Relaxed structures: amorphous SiO2/HfO2 with an oxide layer of 50% Li and 50% Nd

Each slab has the added oxide between SiO2 below and HfO2 above. Learned potentials melted, quenched and relaxed it. DFT then relaxed only its middle, for up to 12 steps.

A slab (Hf24Li4Nd4O104Si24), relaxed in r2SCAN:
160
Lattice="10.5 0 0 0 10.5 0 0 0 29" pbc="T T F"
O 3.106 8.949 5.431
O 0.48 10.253 5.46
O 5.95 8.423 5.582
O 4.925 0.256 5.912
O 8.492 9.428 6.019
Si 4.584 9.181 6.109
O 8.967 1.576 6.16
Si 1.683 9.349 6.154
Si 9.61 0.079 6.338
O 7.892 6.78 6.257
Si 7.364 8.308 6.426
O 0.907 7.991 6.547
O 6.48 2.259 6.675
O 8.209 4.13 6.851
O 10.202 5.732 6.97
Si 5.309 1.259 7.116
Si 8.014 2.541 7.082
Si 8.597 5.654 7.201
O 3.987 2.076 7.484
O 2.145 10.183 7.466
Si 0.682 6.831 7.626
O 4.511 8.769 7.703
O 10.131 0.107 7.896
O 2.105 6.207 7.997
O 7.072 8.589 8.01
O 5.833 0.377 8.378
O 1.533 2.036 8.444
Si 1.116 0.447 8.459
Si 5.747 9.278 8.648
O 8.243 2.182 8.654
Si 3.064 2.583 8.682
O 3.358 4.165 8.75
O 8.265 6.064 8.751
O 0.012 7.313 9.03
Si 2.675 5.5 9.317
Si 9.175 6.85 9.821
O 10.164 3.405 9.977
O 1.185 10.422 10.005
O 3.546 1.911 10.082
Si 8.783 2.598 10.083
O 5.756 8.887 10.19
O 1.505 5.016 10.332
O 3.501 6.491 10.344
O 8.31 8.07 10.382
O 7.764 3.672 10.694
Si 0.126 4.575 10.992
O 9.614 5.859 11.023
O 8.939 1.35 11.054
Si 7.036 8.658 11.146
O 1.536 8.155 11.325
Si 0.93 9.644 11.411
O 5.696 2.373 11.527
Si 4.085 2.195 11.584
Li 4.105 5.156 11.834
Si 2.898 7.336 11.753
O 9.868 9.596 11.826
Si 6.752 3.507 11.916
O 6.082 5.013 11.922
O 7.31 10.026 11.953
Si 8.767 0.24 12.214
O 3.429 3.492 12.23
O 6.647 7.636 12.32
O 3.944 8.366 12.339
O 3.855 0.889 12.523
O 0.131 4.025 12.529
O 2.605 6.119 12.775
O 1.454 10.448 12.752
Si 6.597 6.158 12.963
O 7.503 3.236 13.305
Si 2.689 0.569 13.595
O 8.87 0.775 13.7
O 7.965 5.919 13.732
O 5.301 6.324 13.893
Nd 2.141 4.256 14.012
Hf 9.242 4.412 14.033
Nd 5.211 8.826 14.178
Li 10.454 0.092 14.424
O 2.159 1.785 14.539
O 3.254 10.03 14.736
O 0.206 5.278 15.042
Nd 7.26 1.841 15.288
O 4.948 1.754 15.389
O 9.12 3.186 15.523
O 7.132 9.729 15.466
Li 0.436 7.086 15.56
O 9.939 9.281 15.722
Hf 5.121 5.778 15.798
O 3.476 4.672 15.897
O 6.474 4.352 16.082
O 5.116 7.728 16.136
Hf 3.478 0.936 16.302
Si 8.449 9.567 16.361
O 8.606 0.511 17.174
O 1.111 7.452 17.265
Li 5.901 8.96 17.4
O 4.806 0.102 17.53
Nd 10.017 4.204 17.483
O 1.593 10.491 17.483
O 8.559 8.495 17.595
O 8.276 5.709 17.71
O 2.733 2.285 17.768
O 4.97 5.611 17.849
Hf 0.184 9.05 17.762
Hf 3.387 4.204 17.949
O 1.604 4.964 17.876
Hf 6.724 4.375 18.103
O 7.948 2.868 18.245
O 5.138 3.046 18.622
O 10.45 2.414 18.877
Hf 1.503 1.168 19.111
Hf 8.702 1.258 19.114
O 6.488 7.968 19.084
Hf 5.053 1.141 19.205
Hf 1.419 6.566 19.18
Hf 8.369 7.012 19.222
O 3.101 7.807 19.226
Hf 4.823 6.956 19.388
O 10.282 7.897 19.401
O 10.319 10.481 19.558
O 6.855 0.418 19.655
O 3.297 5.24 19.738
O 10.187 5.4 19.693
O 3.284 0.394 19.786
O 6.77 5.468 19.791
O 1.513 1.336 21.351
O 5.014 1.336 21.355
O 8.514 1.337 21.355
O 1.515 6.588 21.36
O 5.014 6.584 21.358
O 8.518 6.588 21.357
O 1.518 4.06 21.55
O 5.017 9.307 21.549
O 5.016 4.057 21.551
O 8.517 4.061 21.555
O 1.517 9.309 21.553
O 8.516 9.309 21.551
Hf 3.267 5.174 21.84
Hf 6.767 5.173 21.84
Hf 10.267 5.175 21.842
Hf 3.268 10.421 21.835
Hf 6.768 10.423 21.838
Hf 10.266 10.424 21.836
Hf 1.517 2.585 22.937
Hf 5.016 2.585 22.941
Hf 8.517 2.585 22.941
Hf 1.516 7.838 22.945
Hf 5.016 7.836 22.941
Hf 8.516 7.837 22.942
O 3.266 1.29 23.306
O 6.767 1.289 23.312
O 10.266 1.29 23.308
O 3.268 6.54 23.313
O 6.767 6.541 23.311
O 10.265 6.542 23.316
O 3.266 3.731 23.365
O 6.765 3.731 23.367
O 10.269 3.731 23.365
O 3.268 8.982 23.366
O 6.765 8.982 23.366
O 10.266 8.984 23.364

A slab (Hf24Li4Nd4O104Si24), relaxed in r2SCAN:
160
Lattice="10.5 0 0 0 10.5 0 0 0 28" pbc="T T F"
O 5.563 3.87 5.07
O 8.309 4.967 5.084
O 2.836 3.386 5.304
O 0.028 6.51 5.343
O 0.514 9.245 5.459
O 0.252 3.848 5.567
O 1.137 1.319 5.762
Si 7.028 4.199 5.771
Si 9.777 5.136 5.806
Si 4.324 3.213 5.946
O 6.629 0.207 5.964
O 9.182 0.542 5.983
O 7.637 2.713 5.98
Si 1.472 2.885 6.04
O 4.456 1.588 6.075
O 4.326 9.26 6.123
Si 0.607 7.782 6.173
Si 0.201 0.11 6.294
Si 5.103 0.162 6.516
Si 7.81 1.194 6.48
O 2.194 7.564 6.492
O 6.644 5.121 7.067
Si 3.623 8.075 7.062
O 4.559 6.758 7.276
O 4.365 4.037 7.368
O 9.522 5.233 7.393
O 10.154 7.907 7.497
O 1.792 2.909 7.632
Si 5.218 5.362 7.835
O 0.399 10.289 7.916
O 5.194 0.178 8.124
O 7.838 1.337 8.081
O 3.38 8.829 8.488
O 2.302 5.413 8.654
Si 10.381 8.952 8.729
Si 1.795 3.954 8.884
Si 9.666 5.144 9.02
Si 4.042 10.136 9.141
O 2.913 0.765 9.357
O 0.195 3.952 9.396
O 5.502 5.34 9.417
Si 7.639 1.657 9.625
O 9.017 9.145 9.597
O 8.185 4.891 9.738
O 1.032 8.473 9.746
O 6.542 2.854 9.767
O 2.642 3.257 10.137
Si 6.668 4.419 10.118
Li 3.305 5.789 10.101
O 10.184 6.293 10.105
O 9.041 2.127 10.301
O 7.226 0.336 10.453
Si 2.559 1.712 10.616
O 4.635 9.733 10.577
Si 0.872 7.267 10.821
Si 8.343 9.76 10.949
O 1.035 1.458 11.076
O 2.178 6.511 11.334
Si 9.995 1.575 11.508
O 6.291 4.633 11.665
O 9.489 0.046 11.821
O 3.615 1.323 11.814
O 7.611 8.69 11.89
Si 4.059 10.246 12.023
O 0.113 7.813 12.159
Nd 9.774 4.877 12.369
O 2.751 9.406 12.387
O 5.632 7.177 12.501
Li 3.345 7.484 12.59
O 9.809 2.557 12.775
Si 6.29 5.711 12.873
Si 6.418 8.567 12.989
O 5.359 9.819 12.956
O 7.858 5.848 13.218
Hf 1.097 8.905 13.576
O 5.393 5.226 14.099
O 0.802 0.35 14.179
O 7.684 0.731 14.222
O 10.44 5.537 14.291
O 2.424 7.697 14.301
O 6.878 8.501 14.528
O 4.301 0.845 14.759
Hf 9.507 1.074 14.775
O 10.202 8.434 15.028
O 3.402 3.891 15.053
Nd 8.623 6.776 15.247
Hf 6.039 0.179 15.275
Si 4.978 4.167 15.275
Nd 1.927 5.793 15.327
O 6.024 2.957 15.383
Nd 2.474 1.671 15.504
O 10.155 2.713 15.617
O 9.326 0.07 16.571
O 5.309 4.899 16.728
O 8.481 4.968 16.908
O 5.217 9.649 16.882
O 1.671 9.916 16.876
O 6.873 1.089 16.973
Hf 10.487 8.822 17.031
O 1.467 4.383 17.143
O 0.893 7.022 17.193
Hf 6.706 3.199 17.358
Hf 10.137 3.543 17.444
O 8.729 7.738 17.422
Li 3.507 8.752 17.35
O 3.21 1.475 17.635
Li 6.704 8.692 17.736
O 3.405 6.88 17.883
O 8.447 2.608 18.237
O 0.332 1.898 18.306
Hf 5.077 0.547 18.438
Hf 8.605 0.644 18.423
O 5.396 2.481 18.514
Hf 4.967 5.83 18.548
Hf 1.757 0.517 18.569
Hf 1.754 5.764 18.581
Hf 8.264 6.115 18.611
O 6.498 7.101 18.561
O 10.307 9.812 18.948
O 6.831 4.647 19.019
O 10.245 4.993 19.031
O 3.357 4.661 19.147
O 3.427 9.872 19.106
O 6.941 10.091 19.053
O 1.589 0.637 20.698
O 5.094 0.634 20.697
O 8.592 0.638 20.698
O 1.598 5.887 20.712
O 5.097 5.886 20.712
O 8.599 5.891 20.718
O 1.593 3.36 20.903
O 5.096 3.359 20.9
O 8.595 3.363 20.906
O 1.597 8.607 20.895
O 5.096 8.605 20.896
O 8.596 8.61 20.904
Hf 3.345 4.475 21.192
Hf 6.845 4.478 21.197
Hf 10.346 4.478 21.199
Hf 3.346 9.723 21.178
Hf 6.845 9.723 21.182
Hf 10.347 9.725 21.18
Hf 1.592 1.885 22.286
Hf 5.093 1.885 22.285
Hf 8.592 1.885 22.287
Hf 1.599 7.141 22.293
Hf 5.096 7.139 22.294
Hf 8.598 7.142 22.3
O 3.344 0.592 22.649
O 6.842 0.591 22.654
O 10.341 0.59 22.655
O 3.343 3.033 22.715
O 6.842 3.032 22.719
O 10.343 3.032 22.721
O 3.349 5.844 22.666
O 6.846 5.844 22.672
O 10.354 5.844 22.675
O 3.347 8.289 22.714
O 6.844 8.287 22.715
O 10.35 8.288 22.714

A slab (Hf24Li4Nd4O104Si24), relaxed in r2SCAN:
160
Lattice="10.5 0 0 0 10.5 0 0 0 28" pbc="T T F"
O 8.124 0.929 5.081
O 7.974 6.078 5.225
O 9.106 3.44 5.282
O 7.489 8.835 5.298
O 5.513 0.102 5.395
O 0.269 1.223 5.353
Si 9.298 1.867 5.72
Si 7.098 10.354 5.743
O 2.879 0.58 5.894
O 4.642 2.486 5.986
Si 8.251 4.642 6.004
O 5.643 7.14 6.019
Si 7.268 7.373 5.979
O 6.774 4.021 6.204
O 4.247 4.987 6.241
O 1.047 9.253 6.158
Si 1.318 0.357 6.274
Si 4.408 0.924 6.278
O 2.831 7.26 6.338
Si 5.257 3.793 6.673
Si 4.265 6.544 6.661
Si 1.547 7.996 7.064
O 9.171 1.807 7.34
O 0.276 7.023 7.347
O 7.22 0.104 7.355
O 9.016 5.047 7.393
O 8.074 7.434 7.412
O 1.049 0.831 7.811
O 4.71 0.629 7.868
Si 9.333 6.546 7.967
O 5.75 8.758 8.172
O 5.366 3.629 8.285
O 4.401 6.579 8.283
Si 6.03 10.327 8.409
Si 10.263 1.562 8.492
O 2.059 8.61 8.472
O 0.214 3.085 8.846
O 2.837 3.448 8.845
Si 5.161 7.65 9.192
Li 3.55 1.052 9.381
Si 4.351 3.555 9.552
O 9.378 6.537 9.603
Si 1.488 3.46 9.735
O 9.666 0.819 9.771
O 6.371 0.096 9.946
Si 2.506 8.674 10.009
O 6.342 7.064 10.101
O 4.074 8.342 10.168
O 1.353 4.946 10.334
O 4.528 2.235 10.386
O 2.383 10.258 10.377
O 4.439 4.896 10.49
O 1.556 2.244 10.819
O 1.671 7.612 10.877
Si 9.062 5.97 11.123
O 8.413 4.543 11.237
Si 9.501 0.73 11.383
Si 1.839 0.812 11.528
Si 1.511 6.097 11.457
Si 6.715 10.334 11.541
Si 6.519 7.347 11.697
O 8.35 10.114 11.653
O 0.418 0.145 11.996
O 8.09 7.01 11.998
O 6.167 8.881 12.008
Si 4.382 5.184 12.104
O 10.475 6.121 12.088
Li 4.495 2.054 12.213
O 9.173 1.938 12.347
O 2.821 5.726 12.351
O 6.216 1.018 12.481
O 5.467 6.39 12.49
O 2.923 1.028 12.632
Nd 7.296 3.246 12.814
O 4.916 3.933 12.928
Nd 9.316 0.272 14.472
Li 6.015 0.74 14.513
O 7.975 4.591 14.567
Nd 9.594 6.323 14.572
O 4.702 9.418 14.668
Nd 3.09 0.464 14.785
O 7.637 1.875 14.844
O 1.204 7.703 14.779
Li 5.733 5.716 14.868
O 8.563 8.477 14.898
O 1.177 5.178 15.049
O 0.894 10.304 15.122
O 3.721 6.626 15.211
O 4.789 1.998 15.258
Si 2.102 6.461 15.385
Hf 8.034 3.276 16.191
Hf 4.657 8.28 16.21
O 9.893 2.113 16.283
O 6.377 7.038 16.277
Hf 0.85 8.887 16.522
O 6.13 4.24 16.643
O 2.47 1.87 16.69
O 9.627 4.59 16.698
O 2.897 9.521 16.749
Hf 4.378 3.104 16.78
O 6.257 9.652 16.779
O 9.476 9.963 16.766
O 2.788 4.376 16.864
O 9.85 7.351 16.944
Hf 7.956 8.462 16.869
Hf 0.914 3.354 17.019
O 1.928 6.987 17.011
O 7.71 1.804 17.805
Hf 6.19 5.802 18.105
O 4.488 7.016 18.067
Hf 2.754 0.491 18.24
Hf 9.56 0.876 18.187
O 4.607 1.759 18.189
Hf 6.195 0.449 18.302
Hf 2.914 5.788 18.309
Hf 9.482 5.822 18.281
O 7.808 7.068 18.393
O 0.713 2.058 18.52
O 0.96 9.865 18.528
O 4.522 4.534 18.735
O 7.911 4.576 18.701
O 0.903 4.826 18.65
O 4.421 9.863 18.793
O 7.96 9.862 18.752
O 2.68 0.513 20.36
O 6.18 0.513 20.362
O 9.68 0.506 20.364
O 2.681 5.765 20.365
O 6.18 5.766 20.368
O 9.684 5.756 20.367
O 9.681 8.48 20.549
O 2.681 3.239 20.561
O 6.184 3.24 20.556
O 9.682 3.23 20.558
O 2.682 8.487 20.563
O 6.18 8.487 20.561
Hf 4.432 4.356 20.846
Hf 7.935 4.354 20.849
Hf 0.93 9.601 20.842
Hf 4.43 9.604 20.848
Hf 7.932 9.603 20.843
Hf 0.931 4.352 20.85
Hf 2.68 1.766 21.946
Hf 6.181 1.769 21.945
Hf 9.68 1.763 21.949
Hf 9.681 7.018 21.947
Hf 2.68 7.016 21.951
Hf 6.18 7.019 21.952
O 0.929 0.471 22.314
O 4.428 0.475 22.317
O 7.93 0.473 22.316
O 0.934 5.723 22.322
O 4.429 5.725 22.32
O 7.931 5.725 22.32
O 0.929 2.912 22.378
O 4.433 2.916 22.37
O 7.931 2.915 22.375
O 0.926 8.165 22.373
O 4.431 8.167 22.38
O 7.935 8.167 22.372

A slab (Hf24Li4Nd4O104Si24), relaxed in r2SCAN:
160
Lattice="10.5 0 0 0 10.5 0 0 0 28" pbc="T T F"
O 4.651 5.591 5.03
O 7.371 4.934 5.058
O 6.246 7.569 5.244
O 1.428 1.684 5.305
O 9.384 2.866 5.3
O 2.756 3.813 5.266
Si 6.162 5.963 5.547
O 9.777 0.232 5.569
O 4.251 1.66 5.732
Si 3.29 5.213 5.848
Si 10.389 1.69 5.873
O 6.855 2.518 5.909
Si 8.045 3.649 5.886
O 2.093 6.323 5.861
O 6.211 10.37 5.87
Si 2.782 2.344 5.954
O 8.3 8.687 6.018
O 0.492 8.458 6.208
Si 6.706 8.83 6.19
Si 5.757 1.38 6.345
Si 9.676 9.382 6.453
Si 1.117 7.121 6.899
O 6.214 5.723 7.152
O 8.59 4.231 7.326
O 3.717 4.89 7.379
O 10.267 6.33 7.385
O 10.495 1.789 7.505
O 2.528 2.356 7.572
O 6.161 8.542 7.687
O 5.701 1.542 7.958
O 9.468 9.701 8.024
O 0.676 4.146 8.19
Si 9.78 4.975 8.151
Si 5.046 5.304 8.184
O 2.06 7.514 8.171
Si 1.121 2.605 8.347
O 4.023 9.385 8.913
O 5.585 4.073 9.015
O 4.761 6.703 9.01
Si 5.217 8.274 8.974
Li 8.434 0.992 9.198
O 1.482 10.101 9.152
Si 5.917 2.492 9.31
Si 10.442 9.615 9.339
O 9.377 5.128 9.707
Si 1.501 7.337 9.728
O 1.179 2.139 9.846
O 7.412 2.299 9.796
O 0.024 8.062 9.776
Si 2.844 9.68 9.977
O 9.662 0.028 10.421
O 4.789 2.155 10.4
O 1.307 5.892 10.381
O 5.985 8.555 10.369
O 2.494 8.218 10.656
Si 10.422 5.219 10.996
Li 7.515 7.28 11.139
O 3.174 0.133 11.211
Si 1.38 2.493 11.422
Li 7.854 2.688 11.536
O 0.413 3.797 11.616
Si 4.165 1.408 11.718
O 5.601 0.385 11.806
O 2.908 2.641 11.797
Si 5.939 9.326 11.864
Si 9.9 0.372 12.039
O 9.665 6.103 12.071
O 0.777 1.19 12.199
O 6.642 6.095 12.231
O 7.51 9.016 12.165
O 8.71 1.289 12.514
O 4.935 8.571 12.886
O 9.904 9.482 12.886
O 7.827 3.53 13.199
Li 3.438 9.726 13.37
O 4.092 1.375 13.452
Hf 8.104 5.517 13.473
Nd 4.824 6.39 13.584
Si 8.41 9.054 13.563
O 8.496 7.538 14.042
Hf 8.039 1.954 14.372
O 2.712 5.788 14.427
Nd 0.613 7.297 14.396
O 7.699 10.185 14.47
O 9.85 5.33 14.639
O 6.505 5.459 14.829
O 2.533 9.021 14.827
Si 4.581 1.973 14.871
O 6.188 1.895 14.992
O 4.108 3.404 15.452
O 10.125 8.926 15.528
O 8.744 3.085 15.804
O 4.225 0.889 16.071
O 1.169 3.504 16.208
Hf 2.705 4.805 16.184
Hf 9.968 4.542 16.456
Hf 2.705 9.989 16.487
Nd 6.359 10.104 16.517
O 1.122 0.863 16.605
O 1.064 6.147 16.6
O 8.416 0.662 16.747
Hf 6.447 5.032 16.757
O 4.566 5.887 16.753
O 8.266 5.77 16.885
Hf 10.122 10.027 17.092
O 6.671 8.089 17.445
O 4.263 8.992 17.352
O 6.681 3.316 17.675
O 1.472 8.99 17.673
Hf 1.226 2.275 18.131
O 2.769 3.647 18.102
Hf 8.259 2.035 18.224
Nd 4.571 2.297 18.155
O 9.879 3.304 18.191
Hf 4.708 7.29 18.244
Hf 0.995 7.22 18.336
O 9.612 8.488 18.302
Hf 8.196 7.142 18.35
O 6.494 0.795 18.652
O 2.785 0.916 18.688
O 6.341 5.983 18.748
O 2.879 6.499 18.72
O 9.969 0.837 18.801
O 9.927 5.99 18.805
O 1.146 2.018 20.407
O 4.64 2.016 20.401
O 8.149 2.019 20.4
O 1.146 7.266 20.404
O 4.643 7.267 20.404
O 8.147 7.27 20.401
O 1.144 4.744 20.598
O 4.641 4.746 20.593
O 8.143 4.747 20.594
O 1.146 9.993 20.596
O 4.642 9.995 20.6
O 8.146 9.999 20.596
Hf 2.893 0.614 20.893
Hf 6.394 0.613 20.887
Hf 9.897 0.615 20.888
Hf 2.892 5.865 20.889
Hf 6.393 5.864 20.887
Hf 9.893 5.864 20.887
Hf 1.143 3.28 21.989
Hf 4.642 3.279 21.983
Hf 8.143 3.278 21.982
Hf 1.144 8.529 21.987
Hf 4.644 8.528 21.988
Hf 8.145 8.531 21.984
O 2.895 1.991 22.362
O 6.395 1.989 22.352
O 9.894 1.99 22.359
O 2.893 4.432 22.415
O 6.391 4.429 22.409
O 9.891 4.431 22.413
O 2.893 7.239 22.359
O 6.395 7.24 22.356
O 9.894 7.241 22.355
O 2.892 9.681 22.419
O 6.394 9.68 22.413
O 9.894 9.682 22.413

A slab (Hf24Li4Nd4O104Si24), relaxed in r2SCAN:
160
Lattice="10.5 0 0 0 10.5 0 0 0 29" pbc="T T F"
O 0.847 8.879 5.387
O 0.932 1.259 5.603
O 0.265 6.257 5.714
O 2.784 7.264 5.73
Si 1.23 7.497 6.157
Si 0.783 10.255 6.238
O 1.045 3.868 6.308
O 5.348 8.243 6.34
O 8.918 4.305 6.376
O 4.71 5.647 6.467
Si 10.377 4.962 6.621
Si 4.135 7.156 6.586
Si 1.398 2.364 6.732
O 9.794 10.191 6.835
O 8.168 1.87 6.958
O 2.973 2.084 7.033
O 4.761 0.127 7.124
O 6.418 3.913 7.154
Si 7.937 3.423 7.331
O 7.31 9.97 7.339
O 2.071 10.156 7.257
Si 5.804 9.42 7.408
Si 8.584 0.428 7.582
Si 3.33 0.616 7.663
Si 5.347 4.935 7.783
O 1.03 7.616 7.787
O 0.608 2.029 8.113
O 3.703 7.353 8.145
O 10.328 5.417 8.183
O 4.253 4.157 8.692
O 5.888 6.121 8.805
O 8.192 3.64 8.905
O 5.713 8.797 8.911
Si 0.256 6.779 8.952
O 9.165 0.664 9.103
Si 4.938 7.411 9.202
O 3.46 0.611 9.27
Si 0.007 1.483 9.517
O 9.388 7.428 9.586
O 1.366 6.911 10.165
Si 3.955 3.939 10.299
Si 8.897 3.851 10.302
O 1.149 0.801 10.388
O 9.985 2.676 10.526
O 4.146 7.304 10.607
Si 2.776 0.99 10.704
O 9.691 5.196 10.708
O 3.298 2.552 10.76
O 2.885 5.016 10.813
Si 8.914 6.643 10.935
O 5.372 4.262 11.022
O 7.334 6.252 11.025
Si 2.71 6.594 11.025
O 7.818 3.765 11.516
Si 6.646 4.918 11.722
O 3.043 0.19 12.044
O 9.477 7.307 12.269
O 2.543 6.994 12.598
Nd 9.784 3.056 13.154
O 6.331 5.327 13.23
Li 4.259 0.903 13.359
O 1.239 4.103 13.54
O 7.676 2.157 13.656
O 10.49 0.98 13.818
Si 9.089 7.164 13.876
O 7.513 7.671 13.885
O 4.825 7.348 13.955
Nd 1.428 9.613 13.967
O 3.464 2.563 14.099
Si 3.303 6.735 14.053
Si 6.282 6.663 14.213
O 9.025 5.583 14.342
Si 2.497 3.818 14.442
O 3.479 5.171 14.472
O 10.181 7.963 14.697
O 5.467 1.143 15.005
Si 6.899 1.88 15.008
O 2.438 7.541 15.131
O 3.219 10.324 15.185
O 9.616 3.061 15.462
Hf 9.787 1.071 15.704
O 6.447 6.095 15.698
O 7.827 0.789 15.921
Hf 3.559 1.572 15.933
O 6.8 3.282 15.896
Li 5.254 4.628 15.915
O 2.164 3.384 16.014
Hf 8.377 4.585 16.005
O 0.704 10.236 16.06
Li 3.457 8.686 16.262
Nd 0.807 6.964 16.931
O 10.035 4.84 17.37
Nd 6.307 10.22 17.421
O 4.836 1.646 17.544
O 4.872 8.385 17.539
O 2.275 1.413 17.61
O 7.508 8.248 17.583
O 10.218 1.599 17.689
O 4.957 5.035 17.706
O 7.628 5.286 17.678
O 10.134 8.686 17.808
Hf 1.121 3.437 17.933
O 2.261 8.498 17.886
Hf 6.211 6.738 18.005
O 2.066 5.302 18.104
Li 6.129 3.382 18.194
Hf 1.034 10.196 18.152
O 7.856 10.458 19.037
O 7.817 3.163 19.076
Hf 3.725 4.887 19.234
Hf 8.764 8.463 19.209
Hf 3.695 1.547 19.251
Hf 8.947 1.611 19.322
Hf 8.89 5.073 19.263
Hf 3.76 8.712 19.253
O 2.478 3.199 19.379
O 10.112 6.735 19.625
O 4.68 6.808 19.649
O 7.501 6.754 19.624
O 2.521 10.345 19.578
O 5.041 10.273 19.606
O 10.328 3.405 19.668
O 4.942 3.26 19.757
O 10.3 10.352 19.769
O 3.818 1.556 21.369
O 9.066 1.554 21.365
O 3.813 5.047 21.371
O 9.063 5.047 21.372
O 3.817 8.546 21.372
O 9.065 8.544 21.371
O 6.342 1.549 21.561
O 1.091 1.55 21.566
O 1.089 5.049 21.574
O 6.34 5.048 21.568
O 1.091 8.547 21.569
O 6.341 8.547 21.566
Hf 5.225 3.298 21.854
Hf 10.476 3.298 21.858
Hf 5.226 6.796 21.855
Hf 10.476 6.798 21.861
Hf 5.229 10.299 21.855
Hf 10.479 10.299 21.852
Hf 7.813 1.549 22.949
Hf 2.563 1.549 22.953
Hf 2.562 5.047 22.957
Hf 7.811 5.047 22.956
Hf 2.562 8.547 22.956
Hf 7.811 8.547 22.953
O 3.854 3.298 23.327
O 9.105 3.297 23.329
O 3.853 6.797 23.326
O 9.103 6.798 23.331
O 3.856 10.3 23.324
O 9.105 10.301 23.319
O 1.413 3.297 23.385
O 6.663 3.297 23.379
O 1.413 6.8 23.389
O 6.663 6.799 23.381
O 1.416 10.299 23.379
O 6.666 10.3 23.379
